Relaxed structures from a DFT study of these cases:
- interstitial B in Cu (Fm-3m)
- a neutral Cu vacancy in Cu (Fm-3m)
- B trapped at a vacancy in Cu (Fm-3m)
- B migration by the interstitial mechanism in Cu (Fm-3m)

They can include metastable forms, forms that only their symmetry keeps from distorting, and reference structures, such as a clean host or a free molecule. Many lattices were held, and may come from another functional. Learned potentials proposed many of the starting structures, and made any amorphous part.

A supercell (1 B and 108 Cu atoms), relaxed in r2SCAN:
109
Lattice="0 0 10.7382 10.7382 0 0 0 10.7382 0" pbc="T T T"
B 1.796 1.797 1.798
Cu 3.74 1.79 1.792
Cu 7.162 1.791 1.791
Cu 10.588 1.791 1.791
Cu 5.402 3.609 1.791
Cu 8.922 3.607 1.79
Cu 1.79 3.742 1.792
Cu 3.609 5.402 1.791
Cu 7.161 5.386 1.789
Cu 10.709 5.403 1.791
Cu 1.79 7.163 1.791
Cu 5.385 7.161 1.789
Cu 8.934 7.161 1.79
Cu 3.607 8.922 1.79
Cu 7.161 8.935 1.79
Cu 10.711 8.922 1.79
Cu 1.791 10.588 1.791
Cu 5.402 10.71 1.791
Cu 8.922 10.711 1.79
Cu 5.402 1.79 3.61
Cu 8.922 1.79 3.608
Cu 3.587 3.588 3.588
Cu 7.161 3.59 3.591
Cu 10.728 3.589 3.59
Cu 1.79 5.403 3.61
Cu 5.375 5.376 3.586
Cu 8.942 5.376 3.584
Cu 3.59 7.162 3.591
Cu 7.16 7.16 3.587
Cu 10.723 7.162 3.591
Cu 1.79 8.922 3.607
Cu 5.376 8.942 3.584
Cu 8.942 8.942 3.584
Cu 3.589 10.728 3.59
Cu 7.161 10.723 3.591
Cu 10.727 10.727 3.59
Cu 1.792 1.792 3.743
Cu 3.609 1.79 5.404
Cu 7.161 1.789 5.386
Cu 10.71 1.79 5.403
Cu 1.79 3.609 5.403
Cu 5.375 3.585 5.376
Cu 8.942 3.584 5.376
Cu 3.585 5.376 5.376
Cu 7.159 5.375 5.375
Cu 10.728 5.376 5.376
Cu 1.789 7.162 5.386
Cu 5.375 7.159 5.375
Cu 8.941 7.16 5.375
Cu 3.584 8.942 5.376
Cu 7.16 8.941 5.375
Cu 10.729 8.942 5.377
Cu 1.79 10.71 5.403
Cu 5.376 10.729 5.376
Cu 8.942 10.729 5.377
Cu 1.791 1.791 7.163
Cu 5.386 1.789 7.162
Cu 8.935 1.789 7.162
Cu 3.59 3.59 7.162
Cu 7.16 3.587 7.16
Cu 10.723 3.591 7.162
Cu 1.789 5.386 7.162
Cu 5.375 5.375 7.16
Cu 8.941 5.375 7.16
Cu 3.586 7.16 7.16
Cu 7.159 7.159 7.159
Cu 10.725 7.16 7.16
Cu 1.789 8.935 7.162
Cu 5.375 8.941 7.16
Cu 8.941 8.941 7.16
Cu 3.591 10.723 7.162
Cu 7.16 10.726 7.16
Cu 10.723 10.723 7.162
Cu 3.607 1.79 8.923
Cu 7.161 1.789 8.935
Cu 10.711 1.79 8.922
Cu 1.79 3.607 8.923
Cu 5.375 3.584 8.942
Cu 8.941 3.584 8.942
Cu 3.584 5.375 8.942
Cu 7.16 5.375 8.941
Cu 10.728 5.376 8.942
Cu 1.789 7.161 8.935
Cu 5.375 7.16 8.941
Cu 8.941 7.16 8.941
Cu 3.584 8.941 8.942
Cu 7.16 8.941 8.941
Cu 10.729 8.941 8.942
Cu 1.79 10.711 8.922
Cu 5.376 10.729 8.942
Cu 8.941 10.729 8.942
Cu 1.79 1.791 10.589
Cu 5.401 1.79 10.71
Cu 8.922 1.79 10.711
Cu 3.588 3.589 10.729
Cu 7.161 3.591 10.724
Cu 10.726 3.591 10.727
Cu 1.79 5.402 10.71
Cu 5.375 5.376 10.729
Cu 8.941 5.377 10.729
Cu 3.591 7.161 10.724
Cu 7.16 7.16 10.726
Cu 10.723 7.162 10.723
Cu 1.79 8.922 10.711
Cu 5.376 8.942 10.729
Cu 8.941 8.941 10.729
Cu 3.59 10.727 10.727
Cu 7.161 10.723 10.723
Cu 10.725 10.725 10.725

A supercell (1 B and 107 Cu atoms), relaxed in r2SCAN:
108
Lattice="0 0 10.7382 10.7382 0 0 0 10.7382 0" pbc="T T T"
B 0.006 0.004 0.041
Cu 1.744 1.743 0.004
Cu 8.995 1.741 0.004
Cu 5.369 1.795 0.006
Cu 0 3.593 0.004
Cu 3.567 3.566 0.006
Cu 7.172 3.565 0.006
Cu 1.795 5.368 0.006
Cu 5.369 5.369 0.006
Cu 8.943 5.368 0.006
Cu 0 7.143 0.004
Cu 3.565 7.172 0.006
Cu 7.173 7.172 0.006
Cu 5.369 8.942 0.006
Cu 1.741 8.996 0.004
Cu 8.996 8.995 0.003
Cu 3.594 10.737 0.004
Cu 7.144 10.737 0.004
Cu 1.742 -0.001 1.745
Cu 0.001 1.74 1.744
Cu 0 8.996 1.745
Cu 8.998 10.737 1.745
Cu 3.567 1.783 1.789
Cu 7.172 1.783 1.789
Cu 1.784 3.566 1.789
Cu 5.369 3.575 1.793
Cu 8.954 3.565 1.789
Cu 0 5.368 1.8
Cu 3.576 5.368 1.793
Cu 7.163 5.368 1.792
Cu 1.784 7.171 1.789
Cu 5.369 7.162 1.792
Cu 8.954 7.172 1.789
Cu 3.566 8.953 1.789
Cu 7.173 8.953 1.789
Cu 5.369 10.737 1.8
Cu 1.785 1.784 3.571
Cu 5.369 1.787 3.58
Cu 8.954 1.783 3.57
Cu 0 3.565 3.57
Cu 3.576 3.575 3.58
Cu 7.162 3.575 3.579
Cu 1.788 5.368 3.58
Cu 5.369 5.368 3.581
Cu 8.95 5.368 3.579
Cu 0 7.171 3.57
Cu 3.576 7.161 3.58
Cu 7.162 7.161 3.579
Cu 5.369 8.949 3.579
Cu 1.785 8.953 3.571
Cu 8.954 8.953 3.571
Cu 0 10.737 3.602
Cu 3.567 10.737 3.57
Cu 7.172 10.737 3.57
Cu 0 1.796 5.374
Cu 3.576 1.788 5.374
Cu 7.162 1.788 5.374
Cu 1.789 3.575 5.374
Cu 5.369 3.576 5.374
Cu 8.95 3.575 5.374
Cu 0 5.368 5.374
Cu 3.577 5.368 5.374
Cu 7.161 5.368 5.374
Cu 1.789 7.161 5.374
Cu 5.369 7.16 5.374
Cu 8.95 7.161 5.374
Cu 0 8.941 5.374
Cu 3.576 8.949 5.374
Cu 7.162 8.948 5.374
Cu 1.796 10.737 5.374
Cu 5.369 10.737 5.374
Cu 8.942 10.737 5.374
Cu 0 10.737 7.149
Cu 3.566 -0.001 7.176
Cu 1.785 1.784 7.176
Cu 5.369 1.788 7.167
Cu 8.953 1.784 7.175
Cu 0 3.566 7.176
Cu 3.576 3.575 7.167
Cu 7.162 3.575 7.166
Cu 1.789 5.368 7.167
Cu 5.369 5.368 7.166
Cu 8.949 5.368 7.167
Cu 0 7.171 7.176
Cu 3.576 7.161 7.167
Cu 7.162 7.161 7.167
Cu 5.369 8.948 7.167
Cu 1.785 8.953 7.175
Cu 8.954 8.952 7.175
Cu 7.171 10.737 7.175
Cu 0 5.368 8.946
Cu 5.369 10.737 8.946
Cu 1.742 0 8.999
Cu 8.995 -0.001 8.999
Cu -0.001 1.741 8.999
Cu 3.567 1.784 8.958
Cu 7.171 1.784 8.958
Cu 1.785 3.566 8.958
Cu 5.369 3.575 8.955
Cu 8.953 3.566 8.958
Cu 3.576 5.368 8.955
Cu 7.162 5.368 8.955
Cu 1.785 7.171 8.959
Cu 5.369 7.162 8.955
Cu 8.954 7.171 8.958
Cu 0 8.994 8.998
Cu 3.566 8.953 8.959
Cu 7.171 8.952 8.958
